Relaxed structures: I41/amd WB(112) on P4/nbm BaAl2Te4(100)

3 cells of WB(112) on 2 of BaAl2Te4(100), with [11-1] along [010]; the film is strained by +1.4% and −1.8% in the plane and +0.4% along its normal. The learned potential PET-MAD placed the film on the substrate, for up to three pairs of terminations. DFT then relaxed up to 6 Å on each side of the interface, with the rest of the substrate held and the rest of the film rigid, and the same atoms of each slab alone.

The interface (20 Al, 72 B, 10 Ba, 40 Te and 72 W atoms), relaxed in r2SCAN+rVV10:
214
Lattice="0 8.5429 0 -13.4352 0 0 0 0 48" pbc="T T F"
Te -11.756 2.79 7.372
Te -5.039 2.79 7.372
Te -8.393 5.761 7.371
Te -1.676 5.761 7.371
Al -6.718 4.273 8.732
Al -0.001 4.273 8.732
Al -10.075 4.275 8.759
Al -3.358 4.275 8.759
Ba -6.72 0 8.981
Ba -0.002 0 8.981
Te -8.398 2.844 10.216
Te -1.681 2.844 10.216
Te -11.755 5.702 10.216
Te -5.037 5.702 10.216
Te -11.742 1.444 11.684
Te -5.024 1.444 11.684
Te -8.409 7.101 11.681
Te -1.692 7.101 11.681
Al -10.076 0 13.106
Al -6.718 0 13.106
Al -3.359 0 13.106
Al 0 0 13.106
Ba -6.718 4.271 13.106
Ba 0 4.271 13.106
Te -8.407 1.436 14.542
Te -1.69 1.436 14.542
Te -11.745 7.107 14.542
Te -5.028 7.107 14.542
Te -11.745 2.836 15.942
Te -5.028 2.836 15.942
Te -8.407 5.707 15.942
Te -1.69 5.707 15.942
Ba -6.718 0 17.378
Ba 0 0 17.378
Al -10.076 4.271 17.378
Al -6.718 4.271 17.378
Al -3.359 4.271 17.378
Al 0 4.271 17.378
Te -8.407 2.836 18.813
Te -1.69 2.836 18.813
Te -11.745 5.707 18.813
Te -5.028 5.707 18.813
Te -11.745 1.436 20.213
Te -5.028 1.436 20.213
Te -8.407 7.107 20.213
Te -1.69 7.107 20.213
Al -10.076 0 21.649
Al -6.718 0 21.649
Al -3.359 0 21.649
Al 0 0 21.649
Ba -6.718 4.271 21.649
Ba 0 4.271 21.649
Te -8.404 1.396 23.117
Te -1.675 1.42 23.082
Te -11.714 7.083 23.063
Te -5.057 7.141 23.124
Te -11.687 2.926 24.214
Te -1.62 5.816 24.299
Te -5.197 2.75 24.6
Te -7.995 5.361 25.299
Al -3.35 4.258 25.459
Al -13.431 4.259 25.664
Ba -13.129 0.11 25.893
Al -10.013 3.945 26.019
Ba -6.833 0.133 26.295
Te -1.793 2.647 26.777
Al -6.275 4.014 26.971
Te -11.692 5.74 27.043
Te -4.391 6.089 27.108
Te -10.025 1.569 27.172
B -4.397 3.479 29.237
B -7.711 7.746 29.196
B -13.335 3.481 29.273
B -8.86 3.53 29.279
B -12.219 7.801 29.293
B -3.208 7.819 29.28
B -6.656 0.622 29.396
B -2.183 0.649 29.45
W -6.614 2.944 29.434
W -11.113 2.867 29.517
W -2.141 2.924 29.512
W -9.976 7.164 29.548
W -5.491 7.203 29.518
B -0.985 4.872 29.573
W -1.026 7.231 29.564
B -9.944 4.825 29.709
B -11.144 0.548 29.814
W -8.854 1.227 29.762
B -5.476 4.838 29.843
W -12.207 5.491 29.793
W -3.263 5.535 29.786
W -13.386 1.213 29.906
W -4.416 1.208 29.865
W -7.729 5.507 29.888
B -2.142 4.162 31.346
B -9.97 8.429 31.348
B -11.095 4.148 31.357
B -6.604 4.122 31.35
B -5.482 8.399 31.401
B -1.005 8.396 31.419
W -7.719 7.755 31.531
W -13.357 3.487 31.57
W -8.876 3.457 31.564
W -4.381 3.471 31.552
W -12.186 7.731 31.59
W -3.228 7.74 31.588
W -11.107 1.8 31.926
W -9.961 6.059 31.909
W -5.477 6.073 31.945
W -1.009 6.052 31.928
W -6.63 1.781 31.961
W -2.147 1.798 31.972
B -13.351 1.146 32.138
B -8.861 1.15 32.105
B -4.389 1.143 32.105
B -12.197 5.416 32.142
B -7.715 5.402 32.125
B -3.242 5.42 32.121
B -12.205 0.408 33.495
B -7.734 0.412 33.495
B -3.259 0.411 33.499
B -13.332 4.685 33.5
B -8.849 4.68 33.485
B -4.374 4.688 33.488
W -9.964 8.295 33.643
W -11.09 4.028 33.659
W -6.609 4.015 33.653
W -2.139 4.016 33.658
W -5.492 8.29 33.668
W -1.016 8.285 33.669
W -13.328 2.337 34.133
W -8.851 2.337 34.139
W -4.383 2.338 34.126
W -12.219 6.608 34.144
W -7.727 6.605 34.127
W -3.255 6.605 34.133
B -11.095 1.673 34.304
B -6.617 1.673 34.304
B -2.139 1.673 34.304
B -9.972 5.946 34.305
B -5.493 5.946 34.305
B -1.015 5.946 34.305
B -9.972 0.938 35.649
B -5.493 0.938 35.649
B -1.015 0.938 35.649
B -11.095 5.208 35.652
B -6.617 5.208 35.652
B -2.138 5.208 35.652
W -12.211 0.288 35.822
W -7.733 0.288 35.822
W -3.255 0.288 35.822
W -13.333 4.562 35.823
W -8.855 4.562 35.823
W -4.376 4.562 35.823
W -11.104 2.876 36.27
W -6.626 2.876 36.27
W -2.147 2.876 36.27
W -9.962 7.149 36.272
W -5.484 7.149 36.272
W -1.005 7.149 36.272
B -13.342 2.211 36.433
B -8.864 2.211 36.433
B -4.385 2.211 36.433
B -12.205 6.483 36.434
B -7.727 6.483 36.434
B -3.248 6.483 36.434
B -12.21 1.48 37.819
B -7.732 1.48 37.819
B -3.253 1.48 37.819
B -13.338 5.752 37.821
B -8.86 5.752 37.821
B -4.381 5.752 37.821
W -9.965 0.817 37.99
W -5.486 0.817 37.99
W -1.008 0.817 37.99
W -11.102 5.09 37.991
W -6.624 5.09 37.991
W -2.145 5.09 37.991
W -13.359 3.421 38.355
W -8.88 3.421 38.355
W -4.402 3.421 38.355
W -12.186 7.692 38.355
W -7.707 7.692 38.355
W -3.229 7.692 38.355
B -11.118 2.753 38.535
B -6.64 2.753 38.535
B -2.162 2.753 38.535
B -9.951 7.024 38.537
B -5.472 7.024 38.537
B -0.994 7.024 38.537
W -12.174 1.387 40.074
W -7.695 1.387 40.074
W -3.217 1.387 40.074
W -13.366 5.657 40.074
W -8.887 5.657 40.074
W -4.409 5.657 40.074
W -11.099 3.93 40.379
W -6.621 3.93 40.379
W -2.142 3.93 40.379
W -9.962 8.203 40.379
W -5.483 8.203 40.379
W -1.005 8.203 40.379
B -9.894 1.98 40.497
B -5.416 1.98 40.497
B -0.937 1.98 40.497
B -11.167 6.251 40.493
B -6.688 6.251 40.493
B -2.21 6.251 40.493
B -13.362 3.371 40.697
B -8.884 3.371 40.697
B -4.405 3.371 40.697
B -12.181 7.642 40.697
B -7.702 7.642 40.697
B -3.224 7.642 40.697

The strained slab of I41/amd WB(112) alone (72 B and 72 W atoms), relaxed in r2SCAN+rVV10:
144
Lattice="0 8.5429 0 -13.4352 0 0 0 0 25.6" pbc="T T F"
B -13.357 3.502 7.039
B -8.879 3.502 7.039
B -4.4 3.502 7.039
B -12.205 7.773 7.039
B -7.727 7.773 7.039
B -3.249 7.773 7.039
B -11.168 0.628 7.243
B -6.69 0.628 7.243
B -2.212 0.628 7.244
B -9.915 4.9 7.243
B -5.437 4.9 7.242
B -0.959 4.9 7.242
W -11.096 2.941 7.384
W -6.618 2.941 7.384
W -2.139 2.941 7.384
W -9.988 7.212 7.384
W -5.509 7.212 7.384
W -1.031 7.212 7.384
W -13.369 1.217 7.676
W -8.89 1.217 7.676
W -4.412 1.217 7.676
W -12.193 5.489 7.676
W -7.715 5.489 7.676
W -3.237 5.489 7.676
B -11.124 4.124 9.217
B -6.646 4.124 9.217
B -2.167 4.124 9.217
B -9.96 8.395 9.217
B -5.481 8.395 9.217
B -1.003 8.395 9.217
W -13.373 3.465 9.407
W -8.895 3.465 9.407
W -4.416 3.465 9.407
W -12.189 7.736 9.407
W -7.711 7.736 9.407
W -3.232 7.736 9.407
W -11.114 1.79 9.759
W -6.635 1.79 9.759
W -2.157 1.79 9.759
W -9.97 6.061 9.759
W -5.491 6.061 9.759
W -1.013 6.061 9.759
B -13.356 1.138 9.939
B -8.877 1.138 9.939
B -4.399 1.138 9.939
B -12.206 5.41 9.939
B -7.728 5.41 9.939
B -3.25 5.41 9.939
B -12.223 0.398 11.322
B -7.744 0.398 11.322
B -3.266 0.398 11.322
B -13.34 4.67 11.322
B -8.861 4.67 11.322
B -4.383 4.67 11.322
W -11.105 4.01 11.488
W -6.627 4.01 11.488
W -2.148 4.01 11.488
W -9.979 8.281 11.488
W -5.5 8.281 11.488
W -1.022 8.281 11.488
W -13.338 2.326 11.959
W -8.86 2.326 11.959
W -4.381 2.326 11.959
W -12.224 6.597 11.959
W -7.745 6.597 11.959
W -3.267 6.597 11.959
B -11.104 1.66 12.13
B -6.625 1.66 12.13
B -2.147 1.66 12.13
B -9.98 5.933 12.131
B -5.502 5.933 12.131
B -1.024 5.933 12.131
B -9.98 0.925 13.475
B -5.502 0.925 13.475
B -1.023 0.925 13.475
B -11.104 5.195 13.478
B -6.625 5.195 13.478
B -2.147 5.195 13.478
W -12.22 0.275 13.648
W -7.742 0.275 13.648
W -3.263 0.275 13.648
W -13.342 4.549 13.649
W -8.863 4.549 13.649
W -4.385 4.549 13.649
W -11.113 2.863 14.096
W -6.634 2.863 14.096
W -2.156 2.863 14.096
W -9.97 7.136 14.098
W -5.492 7.136 14.098
W -1.014 7.136 14.098
B -13.35 2.198 14.259
B -8.872 2.198 14.259
B -4.394 2.198 14.259
B -12.213 6.47 14.26
B -7.735 6.47 14.26
B -3.257 6.47 14.26
B -12.219 1.468 15.645
B -7.74 1.468 15.645
B -3.262 1.468 15.645
B -13.346 5.739 15.647
B -8.868 5.739 15.647
B -4.39 5.739 15.647
W -9.973 0.804 15.816
W -5.495 0.804 15.816
W -1.016 0.804 15.816
W -11.111 5.077 15.817
W -6.632 5.077 15.817
W -2.154 5.077 15.817
W -13.367 3.408 16.181
W -8.889 3.408 16.181
W -4.411 3.408 16.181
W -12.194 7.679 16.181
W -7.716 7.679 16.181
W -3.238 7.679 16.181
B -11.127 2.74 16.361
B -6.649 2.74 16.361
B -2.17 2.74 16.361
B -9.959 7.011 16.363
B -5.481 7.011 16.363
B -1.002 7.011 16.363
W -12.182 1.374 17.9
W -7.704 1.374 17.9
W -3.226 1.374 17.9
W -13.374 5.645 17.9
W -8.896 5.645 17.9
W -4.418 5.645 17.9
W -11.107 3.917 18.205
W -6.629 3.917 18.205
W -2.151 3.917 18.205
W -9.97 8.19 18.205
W -5.492 8.19 18.205
W -1.013 8.19 18.205
B -9.903 1.967 18.323
B -5.424 1.967 18.323
B -0.946 1.967 18.323
B -11.175 6.238 18.32
B -6.697 6.238 18.32
B -2.219 6.238 18.32
B -13.371 3.358 18.523
B -8.892 3.358 18.523
B -4.414 3.358 18.523
B -12.189 7.629 18.523
B -7.711 7.629 18.523
B -3.233 7.629 18.523
